Relaxed surfaces of AlIn14As12Sb3 (P1)

Miller indices refer to the conventional cell with roughly a = 9.7 Å, b = 9.7 Å, c = 11.5 Å, alpha = 65.0°, beta = 65.0°, gamma = 90.0°. A slab's termination, or an adsorbate's site, needn't be the most stable one. Unless it was free, the lattice is the bulk crystal's, which may come from another functional.

A (315) slab (5 Al, 60 As, 70 In and 15 Sb atoms), relaxed in r2SCAN with the first 30 atoms held:
150
Lattice="17.9723 0 0 3.165 22.425 0 0 0 23.2973" pbc="T T F"
Al 15.355 6.752 11.533
Sb 4.281 10.862 11.545
In 16.402 14.221 11.536
In 17.449 21.699 11.539
In 18.322 3.751 11.636
As 7.386 7.766 11.633
As 14.848 9.179 11.625
In 19.466 11.228 11.627
In 8.952 12.655 11.634
As 8.472 15.263 11.608
In 5.838 15.499 11.642
Sb 5.264 18.245 11.63
As 20.061 21.293 11.647
As 6.393 0.389 11.744
In 3.747 0.616 11.703
As 13.736 1.852 11.664
Sb 3.128 3.35 11.652
As 10.54 4.801 11.668
In 7.916 5.162 11.653
As 17.808 6.362 11.67
In 4.768 8.094 11.685
As 11.584 12.27 11.67
As 19.016 13.844 11.688
As 15.898 16.808 11.663
In 13.273 17.186 11.73
In 20.468 18.679 11.663
As 12.636 19.753 11.653
In 10.017 20.185 11.686
In 11.109 2.216 11.765
In 12.236 9.695 11.755
Sb 18.125 6.464 6.893
Sb 19.127 13.986 6.899
Sb 20.261 21.416 6.887
As 3.294 3.369 7.01
As 14.939 9.491 7.032
As 5.379 18.291 7.023
As 6.454 0.4 7.101
As 13.919 2.084 7.069
As 10.723 5.061 7.068
As 7.427 7.928 7.074
As 11.696 12.493 7.056
As 8.516 15.391 7.073
As 15.821 16.994 7.116
As 12.846 19.774 7.086
As 4.42 10.987 7.205
In 11.447 2.639 7.665
In 15.518 7.043 7.747
In 12.48 10.088 7.658
In 16.499 14.536 7.738
In 17.656 22.039 7.72
In 4 0.977 7.798
In 0.844 3.892 7.774
In 8.241 5.536 7.801
In 1.916 11.451 7.824
In 9.229 12.976 7.811
In 6.069 15.896 7.815
Al 13.554 17.561 7.771
In 2.941 18.843 7.791
In 10.39 20.407 7.807
In 5.011 8.525 7.867
In 4.215 4.457 9.265
Al 5.298 11.956 9.3
In 6.322 19.391 9.259
Sb 10.023 1.052 9.443
In 7.248 1.442 9.419
In 14.757 2.982 9.436
In 8.25 8.956 9.385
In 15.824 10.373 9.391
In 12.642 13.287 9.423
Sb 12.164 16.056 9.402
In 9.378 16.426 9.369
In 16.869 17.89 9.395
As 16.384 20.503 9.422
In 13.742 20.726 9.407
In 3.167 22.354 9.442
As 17.38 2.529 9.496
As 6.835 4.072 9.459
In 11.636 5.837 9.455
As 3.635 7.033 9.512
In 18.965 7.401 9.466
Sb 11.031 8.574 9.477
As 18.455 10.023 9.493
As 7.753 11.578 9.479
As 15.281 12.982 9.457
As 4.744 14.373 9.485
In 2.106 14.858 9.453
As 19.498 17.464 9.515
As 8.939 19.042 9.506
As 5.807 21.98 9.518
As 14.3 5.615 9.582
Sb 14.291 5.594 13.7
As 9.855 1.089 13.832
Al 7.381 1.473 13.806
As 17.414 2.523 13.831
As 6.872 3.917 13.774
As 3.647 7.017 13.831
As 11.053 8.545 13.85
As 18.499 10.017 13.796
As 7.896 11.518 13.802
Sb 15.276 12.987 13.803
As 4.718 14.501 13.829
As 12.089 16.027 13.822
As 8.917 19.006 13.819
Sb 16.301 20.506 13.814
In 14.786 2.832 13.923
In 11.507 5.925 13.899
In 18.979 7.401 13.878
In 8.408 8.901 13.857
In 15.856 10.239 13.882
In 12.501 13.407 13.916
In 20.074 14.924 13.916
In 9.444 16.397 13.852
As 19.554 17.548 13.904
In 13.522 20.896 13.901
As 5.782 21.996 13.856
In 3.155 22.337 13.879
In 4.253 4.433 14.022
In 5.272 11.911 13.996
In 16.904 17.772 13.955
In 6.285 19.406 14.018
Al 2.883 18.984 15.389
In 3.922 1.104 15.525
In 11.374 2.442 15.5
In 0.799 4.038 15.492
In 8.246 5.315 15.514
In 4.923 8.522 15.546
In 12.454 9.973 15.538
In 1.858 11.516 15.49
In 5.922 16.063 15.544
In 13.502 17.424 15.525
In 10.345 20.373 15.523
In 15.687 7.063 15.605
In 9.251 12.89 15.564
In 16.737 14.504 15.618
In 17.834 21.969 15.606
Sb 6.582 0.596 16.228
As 10.714 4.871 16.216
As 18.153 6.473 16.235
As 19.21 13.947 16.24
As 5.116 18.461 16.218
As 12.784 19.84 16.239
As 20.287 21.231 16.153
As 13.847 1.944 16.251
As 3.231 3.494 16.298
As 14.93 9.465 16.263
As 4.288 10.943 16.273
As 11.715 12.388 16.25
As 15.959 16.9 16.285
Sb 7.524 7.89 16.383
Sb 8.536 15.478 16.403

A (4-21) slab (5 Al, 60 As, 70 In and 15 Sb atoms), relaxed in r2SCAN with the first 30 atoms held:
150
Lattice="18.5101 0 0 -0.0297 21.807 0 0 0 23.2883" pbc="T T F"
In 0.089 0.009 11.526
As 7.763 15.307 11.549
In 6.279 0.006 11.616
As 1.532 2.222 11.626
As 13.886 2.18 11.616
Sb 7.698 6.541 11.626
In 6.161 17.437 11.637
In 12.298 17.434 11.64
As 1.505 19.592 11.645
As 13.863 19.586 11.647
In 12.388 21.793 11.606
In 6.088 4.248 11.679
In 12.21 4.235 11.68
In 18.419 4.315 11.688
Sb 13.843 6.518 11.681
Sb 1.461 6.661 11.671
In 6.063 8.815 11.658
In 12.229 8.807 11.661
Al 18.401 8.824 11.662
As 1.438 10.772 11.695
As 7.696 10.894 11.728
As 13.844 10.901 11.684
In 0.065 13.045 11.733
In 6.263 13.112 11.74
In 12.398 13.112 11.739
As 1.52 15.264 11.688
As 13.883 15.309 11.699
In 18.484 17.425 11.715
As 7.694 19.596 11.653
As 7.778 2.194 11.762
Sb 7.9 19.634 6.893
Sb 14.009 19.597 6.923
As 7.841 6.556 7.022
As 1.724 10.807 7.035
As 1.708 15.331 7.05
Sb 1.606 19.796 6.978
As 14.055 2.216 7.094
As 1.679 6.509 7.06
As 14.063 6.571 7.074
As 7.924 10.836 7.063
As 14.085 10.836 7.074
As 14.04 15.279 7.068
As 1.591 2.078 7.175
As 7.895 2.233 7.155
As 8.001 15.281 7.27
In 12.85 13.049 7.732
In 0.539 13.061 7.661
In 6.544 0.093 7.78
In 12.695 0.095 7.781
In 0.434 4.335 7.838
In 6.606 4.398 7.836
In 12.815 4.391 7.831
In 0.402 8.685 7.825
In 6.571 8.723 7.783
In 12.751 8.72 7.801
In 6.733 13.045 7.771
In 12.596 17.328 7.789
In 0.314 17.426 7.787
In 6.533 17.373 7.816
Al 0.345 0.121 7.892
In 3.074 6.518 9.338
In 9.271 6.528 9.272
As 16.967 0.027 9.409
In 3.035 2.164 9.406
In 15.397 2.192 9.392
In 15.451 6.55 9.353
In 2.901 10.778 9.426
In 9.12 10.844 9.445
In 15.312 10.789 9.438
In 2.933 15.363 9.415
In 15.284 15.363 9.42
In 9.219 19.601 9.433
In 15.393 19.633 9.423
In 3.042 19.662 9.44
As 4.615 0.031 9.536
As 10.753 0.003 9.521
In 9.205 2.182 9.47
As 4.574 4.325 9.485
As 10.762 4.338 9.456
As 16.922 4.351 9.494
As 4.564 8.711 9.468
As 10.734 8.734 9.47
Sb 4.547 13.062 9.491
Sb 16.924 13.085 9.457
Sb 10.69 13.184 9.494
Al 9.136 15.363 9.456
As 10.645 17.345 9.543
As 4.548 17.47 9.513
As 16.984 8.718 9.62
As 16.902 17.456 9.57
As 16.995 8.748 13.714
Sb 16.928 0.016 13.797
Sb 10.696 0.121 13.84
As 10.666 4.263 13.844
As 4.542 4.375 13.845
As 4.554 13.06 13.802
As 10.744 13.059 13.83
As 16.903 13.052 13.807
In 9.218 15.262 13.832
As 4.587 17.421 13.778
As 10.735 17.451 13.791
In 2.934 2.263 13.916
Al 9.138 2.297 13.879
In 15.283 2.284 13.907
As 16.919 4.369 13.873
As 4.579 8.744 13.862
As 10.74 8.718 13.861
In 3.005 10.882 13.896
In 15.385 10.867 13.882
In 3.047 15.265 13.901
In 15.417 15.26 13.92
As 16.95 17.445 13.895
In 2.93 19.492 13.901
In 15.286 19.533 13.92
In 9.135 19.565 13.91
Sb 4.548 21.794 13.877
In 9.252 6.52 13.996
In 3.061 6.574 14.015
In 15.461 6.579 14.001
In 9.205 10.884 13.951
In 12.714 4.35 15.503
In 6.594 4.379 15.472
In 0.443 8.72 15.469
In 6.608 8.697 15.512
In 12.783 8.686 15.491
In 0.341 13.04 15.545
In 6.5 12.975 15.543
In 12.712 12.98 15.548
Al 0.304 17.546 15.451
In 6.772 0.04 15.581
In 12.841 0.058 15.615
In 0.407 4.35 15.571
In 6.502 17.531 15.555
In 12.655 17.521 15.562
In 0.497 21.787 15.613
As 8.03 2.276 16.076
As 14.018 6.512 16.248
As 14.071 10.84 16.197
As 1.694 10.899 16.214
As 7.861 10.863 16.248
As 1.584 19.465 16.202
As 1.735 2.208 16.295
As 14.075 2.262 16.277
As 1.669 6.544 16.292
As 7.856 6.526 16.27
As 7.9 19.613 16.273
As 14.018 19.636 16.26
Sb 7.908 15.251 16.373
Sb 14.069 15.263 16.441
Sb 1.61 15.414 16.359

A (243) slab (5 Al, 60 As, 70 In and 15 Sb atoms), relaxed in r2SCAN with the first 30 atoms held:
150
Lattice="18.5101 0 0 -0.0075 21.7792 0 0 0 23.3125" pbc="T T F"
Al 9.181 2.178 11.549
Sb 1.49 8.721 11.531
As 7.805 0.101 11.637
In 3.009 2.177 11.566
In 15.352 2.174 11.558
As 7.806 4.243 11.608
As 13.926 4.393 11.605
In 9.365 6.398 11.641
In 15.555 6.489 11.644
In 3.181 10.967 11.622
In 15.556 10.968 11.622
As 1.552 21.743 11.608
As 1.563 4.383 11.651
In 3.184 6.478 11.664
Sb 7.728 8.677 11.651
Sb 13.873 8.731 11.674
In 9.358 10.961 11.689
As 1.551 13.051 11.684
As 7.74 13.059 11.68
As 13.909 13.053 11.691
In 9.188 15.272 11.696
As 13.877 17.446 11.652
As 7.729 17.49 11.66
In 3.084 19.58 11.662
In 15.456 19.576 11.658
In 9.269 19.654 11.67
As 13.905 21.734 11.651
In 2.98 15.264 11.777
In 15.368 15.263 11.764
As 1.471 17.456 11.781
Sb 1.368 0.007 6.869
Sb 13.661 0.029 6.921
Sb 7.52 21.735 6.898
As 13.751 8.722 7.034
As 7.597 8.786 7.018
As 1.318 12.983 7.019
As 13.715 12.958 7.046
As 13.69 17.439 7.033
As 1.376 4.411 7.105
As 7.564 4.395 7.077
As 13.731 4.417 7.126
As 7.607 13.156 7.089
As 7.62 17.274 7.102
As 1.348 17.457 7.084
As 1.285 8.716 7.221
In 2.522 15.202 7.676
In 14.888 15.206 7.671
In 2.736 2.282 7.754
In 8.896 2.25 7.779
In 15.078 2.285 7.774
In 8.815 6.586 7.781
In 15.014 6.581 7.842
In 2.636 10.884 7.825
In 15.073 10.853 7.79
In 8.868 10.962 7.794
Al 8.72 15.207 7.774
In 2.771 19.537 7.767
In 8.925 19.453 7.76
In 15.069 19.53 7.758
In 2.619 6.56 7.884
In 6.183 8.71 9.278
In 12.34 8.698 9.293
Al 18.482 8.696 9.312
In 0.026 0.021 9.393
In 6.221 0.023 9.445
In 0.061 4.421 9.42
In 6.258 4.355 9.398
In 12.371 4.353 9.414
As 10.839 6.517 9.439
As 4.701 10.903 9.438
In 0.13 12.934 9.405
In 6.314 13.017 9.411
In 12.489 12.978 9.409
Sb 10.795 15.23 9.376
In 6.3 17.488 9.403
In 12.445 17.508 9.391
In 12.343 0.034 9.458
As 4.684 2.207 9.49
As 17.039 2.234 9.492
As 4.702 6.512 9.47
As 17.083 6.636 9.462
As 17.1 10.764 9.46
As 10.863 10.889 9.499
Sb 17.004 15.216 9.47
Sb 4.623 15.25 9.495
In 0.128 17.507 9.452
As 4.7 19.607 9.534
As 10.846 19.615 9.528
As 17.015 19.614 9.505
As 10.768 2.206 9.62
Sb 10.776 2.192 13.703
Sb 4.664 2.194 13.846
Sb 17.021 2.157 13.831
As 10.867 6.534 13.828
As 4.717 6.557 13.839
As 17.03 6.55 13.849
As 4.648 10.907 13.827
As 17.024 10.932 13.835
As 4.695 15.208 13.832
As 10.861 15.218 13.774
As 17.103 15.338 13.798
Al 18.501 17.422 13.824
As 17.085 19.476 13.77
As 4.717 19.607 13.775
As 10.848 19.594 13.806
In 0.136 4.447 13.927
In 6.34 4.446 13.871
In 12.48 4.43 13.871
As 10.79 10.92 13.937
In 6.236 13.025 13.898
In 0.054 13.094 13.912
In 12.398 13.051 13.916
In 6.209 17.407 13.884
In 12.367 17.415 13.882
In 0.129 21.641 13.878
In 6.332 21.722 13.89
In 12.445 21.712 13.896
In 0.021 8.742 13.96
In 12.31 8.741 14.039
In 6.185 8.766 14.016
Al 8.841 10.873 15.392
In 2.707 6.53 15.523
In 15.01 6.54 15.522
In 8.868 6.604 15.518
In 2.634 10.873 15.495
In 14.999 10.864 15.485
In 8.92 15.076 15.521
In 2.697 15.16 15.51
In 15.131 15.188 15.517
In 2.743 19.681 15.49
In 15.127 19.655 15.515
In 2.54 2.217 15.641
In 14.896 2.212 15.62
In 8.735 2.252 15.604
In 8.923 19.664 15.577
As 7.661 12.861 16.138
As 1.406 8.692 16.237
As 7.707 8.869 16.199
As 1.372 13.033 16.225
As 13.775 13.057 16.192
Sb 1.231 17.435 16.218
As 1.352 21.749 16.247
As 13.718 21.741 16.234
As 7.552 0.003 16.264
As 1.347 4.443 16.298
As 13.662 4.42 16.255
As 7.52 4.484 16.261
As 13.748 8.709 16.284
Sb 7.54 17.36 16.414
Sb 13.7 17.419 16.41

A (-134) slab (5 Al, 60 As, 70 In and 15 Sb atoms), relaxed in r2SCAN with the first 30 atoms held:
150
Lattice="17.9668 0 0 -3.1765 22.4289 0 0 0 23.3119" pbc="T T F"
In 17.362 3.816 11.533
In 14.382 0.816 11.635
As 14.726 3.458 11.574
As 7.388 4.835 11.627
Sb 10.529 7.857 11.645
In 13.311 8.223 11.617
In 5.792 9.728 11.633
In 16.368 11.254 11.57
As 6.333 12.32 11.634
As -1.101 13.845 11.632
In -2.636 18.76 11.563
As 5.258 19.785 11.641
Sb 11.624 0.339 11.679
As 4.219 1.712 11.674
In 6.838 2.232 11.656
In 10.023 5.101 11.665
As -0.046 6.398 11.667
As 3.17 9.332 11.686
As 13.753 10.839 11.674
In 8.959 12.628 11.71
In 12.246 15.752 11.659
As 2.161 16.805 11.689
In 4.792 17.172 11.678
As 12.71 18.363 11.686
In 7.883 20.018 11.693
As -2.006 21.339 11.668
In 2.573 6.757 11.772
In 1.513 14.243 11.771
Sb 9.458 15.395 11.775
Al 0.455 21.725 11.779
Sb 13.581 10.933 6.923
Sb 12.498 18.445 6.908
As 11.529 0.446 7.036
As 4.103 2.056 7.047
As 10.442 7.906 7.037
As -1.254 14.025 7.043
As 9.328 15.345 7.049
Sb 14.557 3.626 7.099
As 7.382 4.948 7.092
As -0.108 6.582 7.054
As 3.241 9.55 7.131
As 6.216 12.228 7.148
As 1.96 17.076 7.064
As 5.187 19.935 7.095
As -2.279 21.492 7.059
In 2.362 7.155 7.693
In 16.184 11.563 7.744
In 1.198 14.66 7.66
In 15.115 19.032 7.735
In 0.182 22.075 7.693
In 13.96 0.989 7.839
In 6.566 2.554 7.803
In 17.233 4.144 7.765
In 9.821 5.504 7.842
In 12.893 8.362 7.814
In 8.647 12.94 7.821
In 11.785 15.874 7.784
In 4.433 17.526 7.81
In 7.638 20.488 7.82
Al 5.512 10.012 7.91
In 10.61 1.516 9.298
In 9.474 8.999 9.268
In 8.444 16.425 9.321
In 3.181 2.805 9.441
In 6.491 5.987 9.371
In -1.054 7.44 9.397
As 6.841 8.635 9.41
In 2.141 10.338 9.428
In 5.395 13.421 9.379
In 15.841 14.941 9.391
In 4.347 20.949 9.404
In -3.118 22.402 9.424
As 7.982 1.14 9.491
As 0.534 2.594 9.45
As 11.255 4.093 9.524
Al 13.726 4.485 9.515
Sb 3.729 5.554 9.504
As 14.286 6.924 9.518
As -0.51 10.045 9.456
As 10.06 11.566 9.533
In 12.699 11.906 9.46
Sb 2.62 13.093 9.464
As 13.215 14.525 9.52
As 5.824 16.05 9.47
As -1.564 17.539 9.459
In 1.081 17.85 9.461
As 8.996 19.016 9.497
In 11.634 19.4 9.462
As 12.217 22.005 9.52
Sb 1.559 20.614 9.617
As 1.542 20.608 13.726
As 7.931 1.105 13.811
Sb 0.514 2.598 13.813
As 3.749 5.563 13.843
As 14.271 7.069 13.819
As 6.893 8.579 13.777
As 13.196 14.561 13.836
As 5.959 16.069 13.813
In 4.201 20.928 13.843
As 12.17 22.015 13.796
In 3.303 2.937 13.887
As 11.108 4.079 13.861
In 13.734 4.463 13.869
In 6.39 5.966 13.863
In 16.894 7.358 13.948
Sb -0.528 10.117 13.914
In 2.264 10.46 13.941
As 10.081 11.57 13.878
In 12.716 11.952 13.896
As 2.706 13.08 13.853
In 5.352 13.461 13.869
In 15.824 14.77 13.92
Sb -1.57 17.52 13.86
In 1.198 17.961 13.9
As 8.962 18.907 13.852
In 11.589 19.413 13.892
In -3.155 22.268 13.916
In 9.514 8.988 14.047
Al 8.418 16.486 14.014
In 10.555 1.487 14.051
In 13.989 1.067 15.487
In 2.334 6.971 15.537
In 12.986 8.618 15.502
Al 16.01 11.602 15.534
In 8.751 13.114 15.518
In 1.229 14.452 15.523
In 11.805 16.095 15.454
In 4.459 17.363 15.531
In 7.699 20.486 15.53
In 0.198 21.97 15.522
In 6.551 2.459 15.569
In 17.039 4.111 15.64
In 9.878 5.625 15.576
In 5.506 9.899 15.552
In 14.929 19.063 15.645
As 9.326 15.587 16.124
As 4.085 1.955 16.245
As 14.567 3.514 16.215
As 13.733 11.046 16.185
As -1.231 13.809 16.226
As 1.99 16.876 16.21
As 12.452 18.501 16.246
As 11.572 0.458 16.29
As -0.136 6.502 16.292
As 10.553 8.043 16.312
As 3.055 9.387 16.253
As -2.259 21.462 16.294
Sb 7.264 5.04 16.423
Sb 6.182 12.48 16.425
Sb 5.077 19.962 16.387
